Relaxed structures from a DFT study of an interstitial N2 molecule in amorphous In-Ga-Zn oxide (In:Ga:Zn = 1:4:1)

They can include metastable forms and reference structures, such as a clean host or a free molecule. Learned potentials proposed many of the starting structures, and made any amorphous part.

A periodic cell (Ga48In12N2O102Zn12), relaxed in r2SCAN:
176
Lattice="12.8583 0 0 0 12.8583 0 0 0 12.8583" pbc="T T T"
O 0.75 7.432 0.023
O 2.621 10.948 0.011
Ga 11.876 8.157 0.114
Ga 6.149 10.18 0.099
Ga 9.704 2.416 0.249
In 1.712 12.842 0.244
Ga 6.501 6.719 0.328
Ga 3.413 5.167 0.538
O 11.019 6.462 0.644
O 7.454 11.484 0.607
O 6.005 1.212 0.667
O 8.165 5.864 0.686
Zn 11.654 12.385 0.806
O 11.2 1.554 0.861
O 6.718 8.528 0.861
O 4.141 3.47 0.98
O 1.485 2.106 1.165
Ga 5.03 12.468 1.22
Zn 7.055 4.317 1.475
O 5.108 10.623 1.619
Ga 9.013 11.373 1.608
O 3.421 0.429 1.7
O 8.616 2.853 1.695
O 2.063 8.872 1.742
O 0.493 12.179 1.808
Ga 3.121 2.305 1.981
In 12.542 2.732 1.955
O 5.941 5.996 1.967
O 11.809 8.776 1.969
Zn 7.073 1.54 2.325
O 2.988 5.782 2.289
Zn 3.605 9.747 2.322
Ga 11.313 5.978 2.373
O 8.859 9.688 2.529
O 10.588 11.933 2.505
O 11.058 4.169 2.567
Ga 0.628 8.195 2.622
O 0.202 6.387 2.837
In 6.823 8.779 2.914
O 6.477 3.206 3.05
O 8.248 12.807 2.981
O 5.638 0.085 3.133
Ga 4.578 6.462 3.07
Ga 10.386 8.868 3.143
Ga 9.407 3.534 3.194
Ga 0.349 0.012 3.44
O 10.121 7.024 3.38
O 4.654 8.301 3.447
O 0.971 3.686 3.541
Ga 1.621 5.404 3.547
Ga 10.047 0.45 3.649
O 11.924 1.344 3.566
O 3.701 2.487 3.762
In 3.744 0.087 3.988
O 3.386 10.768 4.091
Ga 6.938 12.026 4.054
Ga 5.208 3.552 4.244
O 1.811 0.64 4.328
O 0.813 8.781 4.302
O 6.244 10.321 4.288
O 9.615 2.137 4.404
O 8.586 4.641 4.356
O 4.705 5.3 4.49
Ga 8.745 6.416 4.47
O 7.274 7.514 4.522
Zn 1.581 10.464 4.703
Zn 1.816 2.546 4.835
O 0.021 11.681 4.842
O 10.833 9.302 4.966
Ga 4.637 9.592 5.027
Zn 11.667 2.516 5.137
O 2.158 6.212 5.119
N 8.431 10.26 5.299
O 10.059 12.393 5.32
Ga 11.279 11.015 5.42
O 7.246 12.548 5.838
O 4.53 0.548 5.911
O 11.043 4.123 5.919
O 5.462 3.198 6.131
Zn 9.216 3.388 6.052
In 1.174 7.835 6.115
O 9.219 6.998 6.183
N 8.38 9.636 6.196
In 3.913 6.066 6.299
O 12.137 6.992 6.323
O 4.44 8.185 6.305
O 12.694 1.661 6.471
Ga 10.677 8.046 6.463
O 2.38 2.692 6.622
O 1.645 9.912 6.568
O 4.578 10.747 6.634
Ga 4.052 2.086 6.774
In 7.291 7.505 6.848
Ga 5.647 12.242 6.77
Ga 8.9 12.81 6.755
In 0.417 12.654 6.951
Ga 11.767 5.295 7.089
O 5.888 5.998 7.055
O 11.78 11.226 7.202
O 8.216 4.407 7.301
O 9.274 1.617 7.374
Ga 6.415 4.244 7.351
Ga 2.892 10.781 7.547
O 0.59 4.843 7.619
O 2.301 12.492 7.704
O 2.116 7.278 7.872
O 6.52 9.15 8.044
O 9.049 11.439 8.011
In 0.652 2.788 8.072
O 3.611 4.903 8.057
Ga 4.738 8.658 8.117
O 10.543 8.778 8.152
O 10.66 5.936 8.419
Ga 10.646 10.584 8.483
O 6.308 12.428 8.457
O 4.417 1.948 8.568
Ga 1.952 5.499 8.677
O 7.771 6.665 8.819
O 11.546 3.2 8.925
Ga 9.031 5.205 8.894
O 3.357 9.621 8.905
Ga 10.013 2.217 8.955
O 0.491 0.863 9.128
O 5.96 4.098 9.216
In 7.415 10.722 9.217
Ga 4.023 3.597 9.39
Zn 5.924 6.019 9.437
O 4.599 7.364 9.452
Ga 5.281 0.654 9.586
O 2.026 3.582 9.575
Ga 1.968 8.271 9.571
Ga 2.113 0.042 9.691
O 8.896 3.506 9.725
In 11.395 7.431 9.8
O 0.201 8.822 9.788
O 3.916 12.344 9.766
O 11.051 10.98 10.205
O 1.567 11.198 10.178
O 10.599 0.961 10.257
O 2.022 6.458 10.257
O 8.37 9.31 10.427
Ga 8.067 7.536 10.471
Zn 7.287 3.276 10.693
O 9.341 6.213 10.748
O 7.957 12.073 10.727
Ga 12.429 1.104 10.775
Zn 11.591 3.993 10.756
O 12.239 5.791 10.836
Ga 12.812 10.633 10.835
O 6.192 1.516 10.904
In 3.694 10.771 11.09
O 3.941 3.269 11.224
O 2.254 1.078 11.341
O 6.528 6.935 11.299
Ga 4.551 7.777 11.28
O 2.81 8.713 11.328
Ga 9.607 12.677 11.315
Ga 1.953 2.984 11.412
O 5.374 9.474 11.4
O 0.062 2.726 11.459
Zn 9.817 9.969 11.537
O 10.695 8.316 11.596
Ga 0.955 6.054 11.703
O 12.678 12.522 11.89
Ga 6.976 0.147 12.127
O 10.231 3.922 12.226
O 5.319 11.961 12.218
O 8.671 1.116 12.314
Ga 5.24 2.669 12.443
O 6.638 3.832 12.411
O 1.861 4.64 12.501
Ga 9.651 5.654 12.507
O 12.826 9.845 12.503
O 4.422 6.529 12.659
O 10.048 11.476 12.743
Ga 1.709 9.238 12.815

A periodic cell (Ga48In12N2O102Zn12), relaxed in HSE06:
176
Lattice="12.8583 0 0 0 12.8583 0 0 0 12.8583" pbc="T T T"
O 0.747 7.428 0.016
Ga 11.877 8.147 0.107
Ga 6.137 10.184 0.118
In 1.697 12.847 0.248
Ga 9.703 2.425 0.257
Ga 6.501 6.737 0.333
Ga 3.416 5.167 0.539
O 11.004 6.468 0.649
O 7.454 11.48 0.61
O 5.999 1.209 0.662
O 8.155 5.87 0.679
Zn 11.644 12.411 0.804
O 11.202 1.581 0.872
O 6.707 8.537 0.891
O 4.125 3.461 0.965
O 1.471 2.107 1.193
Ga 5.018 12.475 1.213
Zn 7.048 4.318 1.464
O 5.084 10.639 1.614
Ga 9.011 11.369 1.602
O 3.416 0.433 1.693
O 8.62 2.865 1.701
O 2.062 8.878 1.731
O 0.481 12.197 1.807
O 5.923 5.988 1.947
Ga 3.117 2.301 1.981
In 12.542 2.729 1.988
O 11.812 8.767 1.965
Zn 7.064 1.546 2.323
O 2.992 5.78 2.289
Zn 3.609 9.733 2.342
Ga 11.322 5.984 2.372
O 8.871 9.688 2.529
O 10.568 11.956 2.492
O 11.066 4.176 2.567
Ga 0.633 8.195 2.612
O 0.211 6.388 2.828
In 6.835 8.783 2.931
O 8.234 12.812 2.993
O 5.623 0.084 3.137
O 6.48 3.212 3.055
Ga 4.582 6.461 3.067
Ga 10.394 8.868 3.142
Ga 9.421 3.538 3.194
Ga 0.35 0.016 3.443
O 10.135 7.028 3.387
Ga 1.624 5.407 3.547
O 4.665 8.296 3.453
O 11.924 1.341 3.577
O 0.975 3.695 3.556
Ga 10.032 0.451 3.651
O 3.707 2.495 3.754
In 3.744 0.076 3.989
O 3.384 10.762 4.103
Ga 6.926 12.035 4.056
Ga 5.208 3.556 4.242
O 1.825 0.645 4.296
O 0.826 8.764 4.294
O 6.242 10.325 4.281
O 9.622 2.141 4.4
O 8.608 4.652 4.353
O 4.706 5.303 4.487
Ga 8.755 6.425 4.472
O 7.29 7.519 4.517
Zn 1.573 10.451 4.713
Zn 1.835 2.542 4.832
O 0.03 11.688 4.847
O 10.839 9.315 4.966
Ga 4.642 9.591 5.032
O 2.168 6.208 5.12
Zn 11.645 2.49 5.169
N 8.443 10.265 5.293
O 10.058 12.393 5.318
Ga 11.289 11.027 5.419
O 7.241 12.538 5.845
O 4.531 0.542 5.908
O 11.044 4.114 5.943
Zn 9.207 3.417 6.048
O 5.463 3.207 6.129
In 1.176 7.819 6.105
O 9.219 7.018 6.182
N 8.374 9.639 6.178
In 3.925 6.074 6.291
O 12.14 6.99 6.328
O 4.436 8.187 6.309
O 12.711 1.656 6.483
Ga 10.688 8.05 6.458
O 2.387 2.676 6.626
O 1.645 9.881 6.566
O 4.574 10.744 6.632
Ga 4.062 2.085 6.767
Ga 5.641 12.235 6.772
Ga 8.9 12.809 6.753
In 7.304 7.497 6.869
O 5.894 6.011 7.041
In 0.409 12.662 6.988
Ga 11.768 5.297 7.098
O 11.779 11.242 7.199
O 8.203 4.409 7.312
O 9.279 1.606 7.381
Ga 6.403 4.259 7.355
Ga 2.885 10.758 7.539
O 0.585 4.839 7.635
O 2.285 12.459 7.712
O 2.11 7.276 7.864
O 3.616 4.905 8.04
O 6.526 9.145 8.041
O 9.053 11.433 8.002
In 0.656 2.791 8.074
Ga 4.745 8.651 8.119
O 10.56 8.782 8.141
O 10.662 5.938 8.428
Ga 10.651 10.582 8.475
O 6.287 12.399 8.465
O 4.443 1.946 8.556
Ga 1.963 5.502 8.662
O 7.77 6.658 8.83
O 11.552 3.188 8.933
Ga 9.033 5.204 8.901
O 3.361 9.612 8.899
Ga 10.016 2.215 8.957
O 0.498 0.864 9.127
O 5.95 4.109 9.212
In 7.431 10.725 9.209
Ga 4.024 3.588 9.377
Zn 5.932 6.023 9.473
O 4.608 7.369 9.462
Ga 5.277 0.645 9.587
O 2.039 3.577 9.56
Ga 1.967 8.269 9.562
Ga 2.103 0.028 9.705
O 8.895 3.503 9.717
In 11.406 7.43 9.802
O 0.202 8.81 9.781
O 3.905 12.352 9.792
O 2.02 6.458 10.242
O 11.063 10.971 10.19
O 1.559 11.187 10.174
O 10.598 0.959 10.262
O 8.367 9.311 10.416
Ga 8.071 7.539 10.474
Zn 7.28 3.256 10.681
O 7.961 12.071 10.726
Ga 12.431 1.105 10.773
Zn 11.596 3.998 10.764
O 12.245 5.798 10.837
O 9.335 6.215 10.754
Ga 12.811 10.62 10.829
O 6.195 1.501 10.898
In 3.692 10.773 11.098
O 3.944 3.237 11.206
O 2.23 1.073 11.349
O 6.535 6.954 11.31
Ga 4.533 7.784 11.286
O 2.799 8.717 11.323
Ga 9.598 12.691 11.324
O 0.072 2.728 11.439
Ga 1.958 2.983 11.394
O 5.349 9.473 11.434
Zn 9.827 9.972 11.517
O 10.702 8.315 11.587
Ga 0.965 6.057 11.693
O 12.675 12.528 11.889
Ga 6.974 0.14 12.128
O 10.217 3.926 12.223
O 5.325 11.959 12.221
O 8.668 1.121 12.322
Ga 5.236 2.666 12.44
O 6.633 3.819 12.402
O 1.88 4.644 12.477
Ga 9.643 5.655 12.509
O 12.823 9.832 12.491
O 4.418 6.526 12.647
O 10.04 11.48 12.734
Ga 1.704 9.245 12.809
O 2.601 10.961 12.849
